Relaxed structures from a DFT study of an As vacancy near the interface of Al2O3 on cation-terminated In0.5Ga0.5As(001)

They can include metastable forms and reference structures, such as a clean host or a free molecule. Learned potentials proposed many of the starting structures, and made any amorphous part.

A periodic cell (Al58As47Ga28H2In28O98, net moment 1 μB), relaxed in r2SCAN:
261
Lattice="11.849 0 0 0 11.7451 0 0.4268 0.5867 31.418" pbc="T T T"
Ga 9.087 3.181 0.039
In 0.504 0.132 0.111
In 6.549 5.738 0.06
Ga 2.687 3.346 0.244
O 7.897 10.639 0.155
In 11.408 6.664 0.293
In 6.131 0.074 0.482
Ga 2.965 9.177 0.906
Ga 8.958 9.312 0.915
As 4.386 4.806 1.507
As 7.626 1.906 1.598
As 10.24 4.746 1.646
As 1.716 1.698 1.843
As 1.537 7.508 1.855
As 7.489 7.618 1.932
As 10.488 10.846 1.98
As 4.499 10.606 2.082
In 0.069 3.271 3.091
In 5.898 3.304 3.06
Ga 8.953 0.544 3.243
Ga 3.13 6.127 3.194
Ga 8.857 6.083 3.247
In 0.105 9.189 3.341
Ga 3.062 0.365 3.382
In 6.165 9.244 3.688
As 1.764 4.603 4.617
As 4.58 1.729 4.716
As 10.365 1.892 4.717
As 7.547 4.6 4.694
As 10.347 7.549 4.662
As 4.37 7.623 4.73
As 1.763 10.544 4.804
In 6.41 11.652 5.596
In 0.082 0.298 6.104
Ga 3.111 3.144 6.148
In 0.166 6.069 6.124
In 5.965 6.093 6.125
Ga 8.944 3.196 6.207
Ga 3.098 9.066 6.269
Ga 9.194 8.717 6.436
As 7.585 1.545 7.471
As 4.587 10.614 7.481
As 1.707 1.712 7.612
As 4.415 4.625 7.634
As 10.36 4.655 7.621
As 1.694 7.569 7.647
As 10.34 10.526 7.586
As 7.549 7.504 7.704
Ga 3.136 0.229 9.001
In 6.031 3.068 8.99
Ga 8.949 0.228 9.065
In 11.952 3.168 9.094
Ga 3.061 6.096 9.093
Ga 9.007 6.064 9.126
In 11.933 9.03 9.1
In 5.976 9.109 9.093
As 4.427 1.696 10.538
As 10.352 1.67 10.541
As 7.61 4.577 10.51
As 4.439 7.548 10.55
As 1.714 10.533 10.491
As 1.678 4.669 10.559
As 10.347 7.553 10.58
As 7.63 10.502 10.566
Ga 3.018 9.011 11.947
In 6.063 0.273 12.017
Ga 3.054 3.195 11.974
Ga 9.003 3.174 11.995
In 6.065 6.086 12.027
Ga 8.971 9.011 12.027
In 11.967 11.961 12.031
In 11.957 6.112 12.089
As 4.403 10.479 13.343
As 1.669 1.791 13.459
As 7.641 1.78 13.488
As 4.427 4.627 13.47
As 10.362 4.606 13.531
As 7.656 7.543 13.55
As 1.681 7.629 13.542
As 10.338 10.46 13.476
Ga 3.085 11.996 14.734
Ga 3.069 6.102 14.919
In 5.997 9.105 14.876
Ga 9.009 12.006 14.875
In 5.982 3.175 15.004
In 11.944 3.19 15.09
Ga 9.027 6.041 15.052
In 11.82 8.976 15.062
As 1.619 10.693 16.2
As 4.499 1.458 16.328
As 7.465 10.746 16.284
As 4.505 7.546 16.376
As 10.376 1.558 16.484
As 7.653 4.529 16.523
As 1.775 4.699 16.473
As 10.385 7.422 16.672
Ga 2.913 9.05 17.404
Ga 8.766 9.108 17.487
Ga 3.078 2.908 17.624
In 6.43 6.438 17.792
In 0.442 0.482 18.013
Ga 8.888 2.804 17.991
O 1.533 8.006 18.147
In 6.09 0.39 18.276
In 0.511 6.187 18.298
O 7.389 8.162 18.386
O 1.627 2.129 18.584
O 7.856 1.493 18.919
O 4.343 3.342 18.937
H 9.667 3.683 19.005
O 2.831 10.026 19.081
O 8.762 10.173 19.104
O 3.374 6.034 19.507
O 4.345 0.713 19.599
Al 1.368 8.992 19.583
Al 7.239 9.305 19.75
O 5.744 10.263 19.662
O 0.74 4.633 19.761
Al 4.586 4.85 19.782
O 6.078 5.842 19.787
O 11.52 9.352 19.828
O 11.678 11.777 19.945
Al 1.17 2.965 20.072
Al 10.206 10.654 20.116
Al 4.055 10.799 20.141
O 11.813 6.975 20.465
Al 4.396 2.259 20.575
Al 8.032 1.49 20.743
O 11.488 2.515 20.83
O 6.296 2.223 20.89
O 2.284 8.335 20.948
Al 3.117 6.827 20.994
O 9.596 0.503 21.103
O 2.62 2.944 21.088
Al 0.481 5.527 21.246
O 7.217 8.225 21.19
Al 11.029 8.355 21.333
O 4.771 4.041 21.372
Al 6.218 6.729 21.355
O 9.611 9.551 21.398
O 8.592 3.111 21.496
Al 11.452 0.851 21.619
O 3.212 10.636 21.796
Al 6.732 3.707 21.904
O 7.368 11.946 21.921
Al 10.318 3.3 21.952
O 2.145 5.675 21.989
O 4.571 6.947 21.981
O 4.329 1.213 22.174
O 10.983 4.926 22.233
O 1.271 0.941 22.39
Al 3.093 4.094 22.439
O 6.951 5.457 22.355
O 9.92 7.407 22.468
Al 8.518 8.569 22.49
O 0.359 9.066 22.523
Al 2.177 9.265 22.468
Al 6.008 1.103 22.616
Al 9.007 11.512 22.803
Al 2.895 12.122 22.824
O 10.89 11.455 23.012
O 11.031 2.351 23.271
O 6.547 2.713 23.353
Al 10.303 6.046 23.491
O 1.628 3.763 23.612
O 2.901 8.119 23.636
O 4.181 4.77 23.699
O 8.578 9.981 23.66
Al 1.056 2.077 23.794
Al 3.824 6.577 23.805
O 7.626 7.707 23.83
Al 11.828 10.243 23.815
O 8.868 1.177 23.954
Al 7.292 6.007 24.043
O 1.813 10.35 24.067
O 8.971 5.195 24.242
O 6.197 0.48 24.383
O 2.822 1.302 24.364
O 11.771 6.378 24.448
Al 7.362 1.796 24.596
Al 1.201 5.122 24.735
O 5.299 6.836 24.73
Al 10.328 1.708 24.922
Al 2.42 8.997 25.102
Al 8.194 8.965 25.092
O 12.11 1.464 25.241
O 11.042 9.586 25.243
Al 5.053 4.674 25.252
O 6.812 4.811 25.251
O 2.644 5.963 25.252
O 6.373 9.569 25.389
O 9.491 7.595 25.557
Al 8.55 4.17 25.723
Al 11.419 7.792 25.711
O 10.257 3.387 25.812
Al 3.719 1.481 25.889
Al 5.413 8.184 25.888
Al 6.109 11.251 25.869
O 4.642 3.051 25.977
O 7.855 2.545 26.053
O 1.26 8.342 26.226
O 3.744 8.77 26.226
O 9.766 0.533 26.3
O 1.053 4.322 26.32
O 4.599 11.826 26.549
O 8.603 9.733 26.689
Al 10.298 10.537 26.703
Al 0.767 1.068 26.845
O 4.536 5.389 26.909
Al 2.632 5.129 27.029
O 2.419 1.508 27.13
Al 11.441 3.688 27.114
O 11.149 6.597 27.068
Al 9.384 6.691 27.067
O 6.57 7.507 27.093
O 12.119 11.197 27.081
O 6.976 12.077 27.225
O 8.713 5.092 27.255
Al 8.472 1.333 27.397
Al 2.619 8.117 27.613
Al 4.864 3.689 27.752
O 11.577 2.084 27.89
O 1.928 6.477 27.992
Al 7.625 8.885 28.032
Al 5.596 6.372 28.145
O 3.112 3.832 28.223
O 10.822 9.488 28.226
O 4.172 7.585 28.44
O 6.037 9.757 28.424
Al 5.436 12.114 28.37
O 4.929 2.109 28.476
O 8.703 2.725 28.542
O 6.245 4.665 28.502
Al 12.117 6.242 28.468
O 8.863 7.512 28.472
Al 0.39 10.414 28.624
Al 7.988 4.289 28.728
O 11.766 4.525 28.706
O 1.981 9.539 28.72
Al 3.1 1.967 28.768
O 9.275 12.117 28.861
O 3.722 11.918 29.163
Al 10.662 1.374 29.271
Al 5.205 8.608 29.44
Al 9.976 8.52 29.476
O 8.428 9.559 29.511
O 11.445 7.24 29.692
O 6.213 7.176 29.76
Al 3.037 10.497 29.805
Al 8.105 11.217 29.815
O 11.808 11.752 29.763
O 1.733 2.143 29.927
O 6.529 12.046 29.854
Al 0.661 3.558 30.031
O 8.346 4.852 30.42
O 10.912 2.692 30.565
O 4.202 9.408 30.615
H 4.146 3.268 30.698
O 1.506 4.667 31.085
O 10.402 8.832 31.214
O 2.183 10.804 31.311

A periodic cell (Al58As47Ga28H2In28O98, charge +1), relaxed in r2SCAN:
261
Lattice="11.849 0 0 0 11.7451 0 0.4268 0.5867 31.418" pbc="T T T"
In 6.606 5.822 0.025
In 0.538 0.118 0.088
In 11.469 6.599 0.251
O 8.091 10.687 0.299
Ga 2.603 3.341 0.559
Ga 3.005 9.225 0.919
Ga 9.049 9.14 0.96
As 7.304 2.046 1.167
As 4.435 4.787 1.497
Ga 8.636 0.17 1.619
As 10.265 4.73 1.648
As 1.553 7.533 1.834
As 4.551 10.781 1.89
As 1.561 1.648 1.959
As 7.428 7.629 1.971
As 10.633 10.716 1.95
In 5.914 3.278 3.135
Ga 3.088 6.121 3.174
Ga 8.826 6.057 3.218
In 11.732 3.171 3.289
Ga 3.05 0.289 3.35
In 0.167 9.082 3.503
In 6.126 9.47 3.675
As 10.072 1.623 4.542
As 1.718 4.582 4.598
As 4.381 7.676 4.638
As 4.499 1.714 4.71
As 7.568 4.577 4.704
As 10.292 7.508 4.686
As 1.748 10.577 4.867
In 6.133 11.657 5.853
In 11.821 0.389 6.034
Ga 9.011 3.083 6.141
In 0.129 6.022 6.147
In 5.946 6.114 6.07
Ga 3.063 3.154 6.162
Ga 3.051 9.001 6.254
Ga 9.192 8.717 6.48
As 7.569 1.529 7.479
As 1.661 1.695 7.593
As 4.408 4.636 7.599
As 10.318 4.598 7.611
As 1.659 7.532 7.647
As 4.465 10.505 7.595
As 10.349 10.529 7.582
As 7.525 7.483 7.69
Ga 3.054 0.227 9.039
In 6.006 3.064 8.98
Ga 8.927 0.191 9.069
In 11.929 3.149 9.101
Ga 8.982 6.031 9.116
Ga 3.044 6.071 9.091
In 11.911 9.016 9.103
In 5.976 9.05 9.147
As 10.325 1.647 10.537
As 4.4 1.69 10.525
As 7.585 4.558 10.507
As 1.671 10.512 10.516
As 1.66 4.65 10.556
As 4.407 7.51 10.569
As 10.324 7.527 10.565
As 7.614 10.483 10.579
In 6.037 0.266 12.013
Ga 3.033 3.18 11.977
Ga 8.984 3.155 11.993
In 6.046 6.058 12.044
Ga 2.998 8.994 11.96
Ga 8.958 8.983 12.03
In 11.929 11.949 12.049
In 11.938 6.098 12.085
As 4.388 10.466 13.34
As 1.65 1.776 13.457
As 7.621 1.765 13.483
As 4.408 4.602 13.477
As 10.347 4.589 13.524
As 1.661 7.61 13.543
As 10.315 10.435 13.482
As 7.641 7.523 13.55
Ga 3.071 11.985 14.732
Ga 3.056 6.087 14.92
In 5.986 9.095 14.874
Ga 8.991 11.991 14.872
In 5.969 3.156 15.011
In 11.931 3.18 15.09
Ga 9.017 6.023 15.052
In 11.807 8.961 15.068
As 1.612 10.678 16.195
As 4.487 1.44 16.33
As 7.454 10.733 16.284
As 4.498 7.532 16.369
As 10.365 1.543 16.476
As 7.644 4.515 16.522
As 1.766 4.685 16.473
As 10.376 7.404 16.672
Ga 2.913 9.04 17.4
Ga 8.761 9.095 17.482
Ga 3.075 2.899 17.626
In 6.428 6.429 17.787
In 0.443 0.477 17.997
Ga 8.885 2.794 17.986
O 1.534 7.997 18.142
In 6.09 0.38 18.275
In 0.51 6.179 18.296
O 7.382 8.154 18.383
O 1.625 2.12 18.586
O 7.852 1.486 18.92
O 4.343 3.338 18.936
H 9.671 3.667 19
O 2.833 10.02 19.075
O 8.761 10.162 19.099
O 3.379 6.033 19.505
O 4.35 0.71 19.602
Al 1.371 8.983 19.578
Al 7.238 9.298 19.745
O 5.746 10.26 19.662
O 0.742 4.626 19.761
Al 4.588 4.847 19.779
O 6.083 5.836 19.786
O 11.524 9.346 19.824
O 11.678 11.77 19.929
Al 1.173 2.959 20.073
Al 10.206 10.644 20.105
Al 4.055 10.794 20.136
O 11.826 6.974 20.465
Al 4.398 2.259 20.572
Al 8.039 1.49 20.741
O 11.496 2.506 20.846
O 6.301 2.226 20.898
O 2.293 8.334 20.945
Al 3.124 6.826 20.992
O 9.602 0.501 21.099
O 2.623 2.942 21.088
Al 0.493 5.525 21.242
O 7.223 8.224 21.19
Al 6.225 6.728 21.349
Al 11.036 8.353 21.329
O 4.775 4.043 21.372
O 9.618 9.549 21.395
O 8.6 3.111 21.498
Al 11.462 0.831 21.592
O 3.212 10.642 21.791
Al 6.745 3.714 21.9
O 7.381 11.961 21.937
Al 10.325 3.298 21.958
O 2.155 5.673 21.992
O 4.579 6.942 21.982
O 4.333 1.225 22.178
O 10.993 4.926 22.227
O 1.269 0.946 22.391
Al 3.105 4.091 22.436
O 6.963 5.463 22.355
O 9.929 7.409 22.471
Al 8.527 8.572 22.488
O 0.365 9.067 22.521
Al 2.184 9.266 22.462
Al 6.016 1.126 22.609
Al 9.018 11.522 22.806
Al 2.898 12.129 22.817
O 10.9 11.465 23.006
O 11.024 2.386 23.308
O 6.563 2.731 23.358
Al 10.317 6.041 23.48
O 1.641 3.764 23.617
O 2.909 8.117 23.631
O 4.193 4.762 23.706
O 8.592 9.989 23.659
Al 1.04 2.088 23.786
Al 3.839 6.576 23.798
O 7.636 7.716 23.835
Al 11.836 10.25 23.805
O 8.882 1.164 23.993
Al 7.3 6.016 24.041
O 1.818 10.351 24.065
O 8.983 5.208 24.249
O 6.193 0.51 24.383
O 2.828 1.294 24.366
O 11.779 6.377 24.451
Al 7.373 1.814 24.601
Al 1.219 5.126 24.734
O 5.312 6.841 24.728
Al 10.333 1.735 24.95
Al 2.424 8.997 25.091
Al 8.205 8.979 25.089
Al 5.069 4.661 25.25
O 11.051 9.602 25.242
O 12.116 1.483 25.252
O 6.823 4.82 25.255
O 2.663 5.964 25.254
O 6.386 9.584 25.375
O 9.498 7.63 25.563
Al 8.563 4.194 25.731
Al 11.423 7.797 25.696
Al 6.134 11.263 25.842
Al 3.741 1.466 25.872
O 10.269 3.41 25.851
Al 5.424 8.199 25.868
O 4.668 3.034 25.998
O 7.871 2.564 26.061
O 1.265 8.341 26.221
O 3.752 8.776 26.215
O 1.086 4.321 26.327
O 9.79 0.567 26.369
O 4.621 11.814 26.554
O 8.606 9.77 26.691
Al 10.309 10.554 26.693
Al 0.791 1.068 26.838
O 4.556 5.375 26.911
Al 2.665 5.118 27.026
O 2.45 1.489 27.132
Al 11.477 3.695 27.124
O 11.145 6.606 27.063
Al 9.379 6.74 27.071
O 6.566 7.555 27.105
O 12.145 11.197 27.062
O 8.696 5.148 27.248
O 6.998 12.086 27.207
Al 8.469 1.365 27.43
Al 2.631 8.114 27.59
Al 4.899 3.671 27.764
O 11.631 2.096 27.91
O 1.959 6.469 27.976
Al 7.625 8.973 28.048
Al 5.598 6.393 28.134
O 3.151 3.813 28.249
O 10.81 9.534 28.241
Al 5.466 12.018 28.325
Al 12.145 6.25 28.434
O 4.179 7.595 28.433
O 6 9.831 28.41
O 4.976 2.085 28.53
O 8.688 2.785 28.549
O 6.241 4.686 28.535
O 8.855 7.585 28.468
Al 0.41 10.419 28.603
Al 7.994 4.354 28.712
O 11.82 4.534 28.719
O 1.992 9.538 28.702
Al 3.131 1.941 28.75
O 9.246 12.195 28.974
O 3.758 11.903 29.194
Al 10.699 1.385 29.273
Al 5.204 8.635 29.42
Al 9.976 8.546 29.47
O 8.403 9.632 29.579
O 6.23 7.222 29.744
O 11.504 7.262 29.656
O 11.845 11.767 29.738
Al 3.04 10.472 29.8
O 6.506 12.028 29.866
O 1.821 2.146 29.966
Al 0.734 3.556 30.025
Al 8.108 11.295 29.976
O 8.405 4.992 30.364
O 10.956 2.713 30.562
O 4.201 9.393 30.616
O 1.591 4.654 31.096
H 4.343 2.69 31.243
O 10.394 8.705 31.205
O 2.188 10.792 31.299
In 5.658 1.38 31.373
Ga 9.551 3.868 31.379

A periodic cell (Al58As47Ga28H2In28O98, charge +1), relaxed in r2SCAN:
261
Lattice="11.849 0 0 0 11.7451 0 0.4268 0.5867 31.418" pbc="T T T"
Ga 9.116 3.214 0.024
In 0.544 0.151 0.052
In 6.529 5.737 0.067
O 7.896 10.636 0.143
Ga 2.684 3.341 0.217
In 11.438 6.646 0.273
In 6.12 0.039 0.467
Ga 2.975 9.177 0.888
Ga 8.91 9.269 0.877
As 4.407 4.764 1.526
As 7.625 1.906 1.556
As 10.247 4.762 1.65
As 1.713 1.702 1.825
As 1.562 7.494 1.84
As 10.568 10.747 1.858
As 7.451 7.636 1.965
As 4.49 10.609 2.084
Ga 9.329 0.747 2.874
In 0.103 3.304 3.082
In 5.922 3.285 3.102
Ga 3.16 6.133 3.189
Ga 8.856 6.103 3.242
Ga 3.047 0.369 3.366
In 0.142 9.154 3.355
In 6.166 9.337 3.745
As 1.772 4.623 4.627
As 4.547 1.722 4.725
As 10.381 1.881 4.712
As 7.546 4.618 4.695
As 4.39 7.642 4.73
As 10.337 7.556 4.663
As 1.77 10.54 4.804
In 6.152 11.604 5.831
In 0.082 0.262 6.12
In 0.13 6.053 6.133
In 5.948 6.091 6.141
Ga 3.092 3.142 6.162
Ga 8.895 3.173 6.185
Ga 3.05 9.013 6.272
Ga 9.18 8.716 6.445
As 7.559 1.517 7.472
As 1.683 1.709 7.616
As 4.401 4.615 7.64
As 10.33 4.614 7.607
As 4.467 10.521 7.604
As 10.324 10.517 7.595
As 1.657 7.538 7.66
As 7.54 7.495 7.708
In 6.013 3.056 9.004
Ga 3.068 0.233 9.063
Ga 8.934 0.214 9.081
In 11.927 3.156 9.109
Ga 8.989 6.038 9.127
Ga 3.042 6.077 9.108
In 11.91 9.015 9.118
In 5.976 9.061 9.153
As 10.331 1.656 10.549
As 7.593 4.562 10.514
As 1.673 10.516 10.523
As 4.41 1.687 10.55
As 1.658 4.655 10.566
As 4.413 7.516 10.576
As 10.328 7.528 10.58
As 7.618 10.494 10.581
In 6.047 0.264 12.037
Ga 3.036 3.186 11.988
Ga 8.987 3.163 12.007
Ga 3.001 8.997 11.968
Ga 8.959 8.991 12.037
In 6.05 6.063 12.051
In 11.942 6.101 12.103
In 11.935 11.951 12.061
As 4.389 10.467 13.351
As 1.652 1.783 13.465
As 7.627 1.773 13.495
As 4.411 4.609 13.482
As 10.349 4.593 13.536
As 10.317 10.44 13.489
As 7.642 7.53 13.555
As 1.664 7.618 13.551
Ga 3.073 11.99 14.74
Ga 3.059 6.094 14.929
In 5.989 9.098 14.886
Ga 8.996 11.997 14.884
In 5.97 3.164 15.02
In 11.934 3.184 15.104
Ga 9.018 6.031 15.06
In 11.81 8.968 15.079
As 1.611 10.687 16.203
As 4.491 1.444 16.332
As 7.456 10.739 16.289
As 4.499 7.536 16.378
As 10.371 1.545 16.487
As 7.646 4.522 16.526
As 1.768 4.693 16.478
As 10.377 7.411 16.677
Ga 2.912 9.046 17.405
Ga 8.765 9.104 17.491
Ga 3.078 2.902 17.627
In 6.431 6.436 17.794
In 0.443 0.477 18.02
Ga 8.887 2.798 17.993
O 1.53 8.004 18.142
In 6.09 0.385 18.285
In 0.511 6.186 18.304
O 7.384 8.162 18.385
O 1.626 2.126 18.582
O 7.856 1.487 18.919
O 4.347 3.341 18.932
H 9.669 3.682 18.998
O 2.831 10.024 19.076
O 8.763 10.171 19.104
O 3.381 6.036 19.501
O 4.345 0.713 19.597
Al 1.367 8.989 19.581
O 5.746 10.265 19.659
O 0.747 4.633 19.761
Al 4.589 4.849 19.778
O 6.083 5.839 19.786
Al 7.239 9.306 19.75
O 11.518 9.35 19.821
O 11.681 11.775 19.949
Al 1.173 2.964 20.07
Al 10.207 10.655 20.116
Al 4.054 10.798 20.139
O 11.821 6.976 20.463
Al 4.399 2.258 20.574
Al 8.035 1.49 20.744
O 11.49 2.515 20.822
O 6.299 2.223 20.891
O 2.289 8.335 20.944
Al 3.124 6.829 20.988
O 9.599 0.505 21.105
O 2.624 2.944 21.085
Al 0.491 5.529 21.244
O 7.221 8.226 21.189
Al 11.032 8.357 21.329
O 4.776 4.041 21.368
Al 6.225 6.729 21.352
O 9.616 9.555 21.399
O 8.595 3.114 21.492
Al 11.454 0.855 21.621
O 3.216 10.636 21.791
Al 10.323 3.303 21.943
Al 6.739 3.708 21.9
O 7.371 11.948 21.925
O 2.154 5.678 21.987
O 4.578 6.949 21.977
O 4.333 1.215 22.172
O 10.992 4.927 22.228
O 1.275 0.942 22.386
Al 3.102 4.095 22.433
O 6.959 5.458 22.351
O 9.925 7.409 22.465
Al 8.523 8.573 22.488
O 0.363 9.071 22.517
Al 2.182 9.266 22.463
Al 6.012 1.109 22.615
Al 9.009 11.518 22.805
Al 2.9 12.122 22.818
O 10.891 11.463 23.02
O 11.036 2.35 23.261
O 6.551 2.72 23.354
Al 10.314 6.047 23.482
O 1.637 3.766 23.608
O 2.909 8.121 23.632
O 4.189 4.773 23.693
O 8.584 9.986 23.661
Al 1.065 2.081 23.787
Al 3.835 6.581 23.793
O 7.631 7.711 23.829
Al 11.835 10.247 23.81
O 8.867 1.186 23.958
Al 7.308 6.009 24.035
O 1.82 10.353 24.063
O 8.983 5.199 24.238
O 6.199 0.489 24.387
O 2.829 1.303 24.359
O 11.783 6.383 24.441
Al 7.362 1.807 24.601
Al 1.214 5.127 24.726
O 5.305 6.831 24.731
Al 10.339 1.71 24.907
Al 2.431 9.002 25.096
Al 8.205 8.967 25.089
O 12.119 1.478 25.237
Al 5.065 4.686 25.241
O 6.827 4.815 25.248
O 11.052 9.587 25.24
O 2.659 5.963 25.25
O 6.384 9.572 25.393
O 9.499 7.599 25.552
Al 8.56 4.173 25.715
Al 11.431 7.796 25.699
O 10.262 3.387 25.801
Al 3.73 1.486 25.878
Al 5.424 8.183 25.882
Al 6.117 11.253 25.864
O 4.653 3.058 25.97
O 7.856 2.551 26.067
O 1.272 8.344 26.221
O 3.757 8.774 26.222
O 9.78 0.537 26.296
O 1.062 4.331 26.315
O 4.61 11.833 26.554
O 8.617 9.735 26.691
Al 10.311 10.54 26.697
Al 0.776 1.077 26.838
O 4.554 5.393 26.909
Al 2.646 5.133 27.017
O 2.43 1.514 27.123
Al 11.447 3.697 27.098
O 11.16 6.604 27.057
Al 9.396 6.691 27.055
O 6.582 7.51 27.095
O 12.129 11.205 27.069
O 6.986 12.079 27.224
O 8.733 5.087 27.253
Al 8.485 1.33 27.383
Al 2.631 8.121 27.602
Al 4.881 3.694 27.739
O 11.595 2.101 27.887
O 1.947 6.48 27.986
Al 7.643 8.882 28.026
Al 5.61 6.369 28.138
O 3.126 3.838 28.216
O 10.834 9.498 28.232
Al 12.134 6.25 28.448
O 4.186 7.589 28.437
O 6.062 9.76 28.434
Al 5.442 12.125 28.355
O 4.944 2.119 28.475
O 6.271 4.66 28.496
O 8.879 7.506 28.467
O 8.776 2.723 28.553
Al 0.399 10.433 28.615
Al 8.015 4.283 28.721
O 11.769 4.538 28.695
O 1.991 9.549 28.711
Al 3.115 1.978 28.75
O 9.274 12.107 28.849
Al 10.629 1.415 29.245
O 3.732 11.93 29.163
Al 5.22 8.608 29.434
Al 9.993 8.512 29.466
O 8.441 9.548 29.52
O 11.473 7.246 29.681
O 11.807 11.786 29.741
O 6.218 7.168 29.767
Al 3.055 10.498 29.786
Al 8.103 11.209 29.793
O 6.534 12.052 29.845
O 1.759 2.17 29.925
Al 0.669 3.574 30.01
O 8.346 4.853 30.427
O 10.922 2.713 30.567
O 4.22 9.413 30.609
H 4.173 3.294 30.689
O 1.506 4.681 31.082
O 10.387 8.784 31.222
O 2.197 10.804 31.295
